Relaxed surfaces of Tm2Cu2In (P4/mbm)

Miller indices refer to the conventional cell with roughly a = 7.4 Å, c = 3.7 Å. A slab's termination, or an adsorbate's site, needn't be the most stable one. Unless it was free, the lattice is the bulk crystal's, which may come from another functional.

A (201) slab (12 Cu, 6 In and 12 Tm atoms), relaxed in RPBE:
30
Lattice="7.5457 0 0 0 10.6272 0 0 0 21.8977" pbc="T T F"
Cu 4.783 4.547 7.784
Cu 6.535 9.861 7.784
Tm 5.041 1.681 8.05
Tm 6.277 6.995 8.05
In 7.541 3.933 8.281
In 3.777 9.246 8.281
Tm 1.337 0.876 8.756
Cu 2.791 3.364 8.779
Tm 2.436 6.19 8.756
Cu 0.982 8.678 8.779
Cu 6.65 1.91 10.297
Cu 4.669 7.224 10.297
Tm 5.03 4.321 10.55
Tm 6.288 9.634 10.55
In 3.773 1.273 10.949
In 0 6.587 10.949
Tm 1.257 3.54 11.348
Tm 2.515 8.853 11.348
Cu 0.896 0.636 11.601
Cu 2.877 5.95 11.601
Tm 6.209 1.67 13.142
Cu 6.564 4.496 13.119
Tm 5.11 6.984 13.142
Cu 4.755 9.81 13.119
In 3.768 3.927 13.616
In 0.004 9.241 13.616
Tm 2.505 0.865 13.848
Tm 1.268 6.179 13.848
Cu 1.01 3.313 14.114
Cu 2.762 8.626 14.114

A (201) slab with H added as an adsorbate (12 Cu, 1 H, 6 In and 12 Tm atoms), relaxed in RPBE with the first 16 atoms held:
31
Lattice="7.5457 0 0 0 10.6272 0 0 0 21.8977" pbc="T T F"
Cu 4.783 4.547 6.534
Cu 6.535 9.861 6.534
Tm 5.041 1.681 6.8
Tm 6.277 6.995 6.8
In 7.541 3.933 7.031
In 3.777 9.246 7.031
Tm 1.337 0.876 7.506
Cu 2.791 3.364 7.529
Tm 2.436 6.19 7.506
Cu 0.982 8.678 7.529
Cu 6.65 1.91 9.047
Cu 4.669 7.224 9.047
Tm 5.03 4.321 9.3
Tm 6.288 9.634 9.3
In 3.773 1.273 9.699
In 0 6.587 9.699
Tm 1.245 3.547 10.086
Tm 2.51 8.843 10.113
Cu 0.902 0.655 10.35
Cu 2.88 5.944 10.355
Tm 6.219 1.71 11.872
Tm 5.122 7.012 11.93
Cu 4.758 9.82 11.861
Cu 6.515 4.538 12.053
In 3.742 3.921 12.33
In 0.013 9.301 12.342
Tm 2.517 0.854 12.593
Tm 1.227 6.176 12.6
Cu 1.04 3.288 12.831
Cu 2.758 8.617 12.862
H 6.65 5.943 13.092

A (201) slab with H added as an adsorbate (12 Cu, 1 H, 6 In and 12 Tm atoms), relaxed in RPBE with the first 16 atoms held:
31
Lattice="7.5457 0 0 0 10.6272 0 0 0 21.8977" pbc="T T F"
Cu 4.783 4.547 6.534
Cu 6.535 9.861 6.534
Tm 5.041 1.681 6.8
Tm 6.277 6.995 6.8
In 7.541 3.933 7.031
In 3.777 9.246 7.031
Tm 1.337 0.876 7.506
Cu 2.791 3.364 7.529
Tm 2.436 6.19 7.506
Cu 0.982 8.678 7.529
Cu 6.65 1.91 9.047
Cu 4.669 7.224 9.047
Tm 5.03 4.321 9.3
Tm 6.288 9.634 9.3
In 3.773 1.273 9.699
In 0 6.587 9.699
Tm 1.261 3.518 10.058
Tm 2.517 8.851 10.109
Cu 0.886 0.616 10.329
Cu 2.873 5.936 10.326
Tm 6.206 1.666 11.875
Tm 5.076 7.018 11.896
Cu 4.738 9.84 11.865
Cu 6.534 4.539 11.956
In 3.737 3.934 12.328
In 7.533 9.263 12.37
Tm 2.45 0.914 12.584
Tm 1.277 6.228 12.579
Cu 1.014 3.388 12.913
Cu 2.756 8.677 12.888
H 7.431 4.678 13.446

A (201) slab with CH3 added as an adsorbate (1 C, 12 Cu, 3 H, 6 In and 12 Tm atoms), relaxed in RPBE with the first 16 atoms held:
34
Lattice="7.5457 0 0 0 10.6272 0 0 0 21.8977" pbc="T T F"
Cu 4.783 4.547 6.534
Cu 6.535 9.861 6.534
Tm 5.041 1.681 6.8
Tm 6.277 6.995 6.8
In 7.541 3.933 7.031
In 3.777 9.246 7.031
Tm 1.337 0.876 7.506
Cu 2.791 3.364 7.529
Tm 2.436 6.19 7.506
Cu 0.982 8.678 7.529
Cu 6.65 1.91 9.047
Cu 4.669 7.224 9.047
Tm 5.03 4.321 9.3
Tm 6.288 9.634 9.3
In 3.773 1.273 9.699
In 0 6.587 9.699
Tm 1.269 3.542 10.1
Tm 2.517 8.844 10.091
Cu 0.895 0.623 10.333
Cu 2.886 5.943 10.341
Cu 6.597 4.462 11.826
Tm 5.091 6.939 11.887
Cu 4.749 9.791 11.887
Tm 6.28 1.631 11.978
In 3.762 3.859 12.326
In 7.542 9.101 12.28
Tm 2.416 0.861 12.636
Tm 1.287 6.079 12.578
Cu 2.745 8.6 12.838
Cu 0.955 3.214 12.955
C 0.561 1.678 14.384
H 7.106 1.208 14.493
H 1.23 0.877 14.782
H 0.588 2.457 15.169
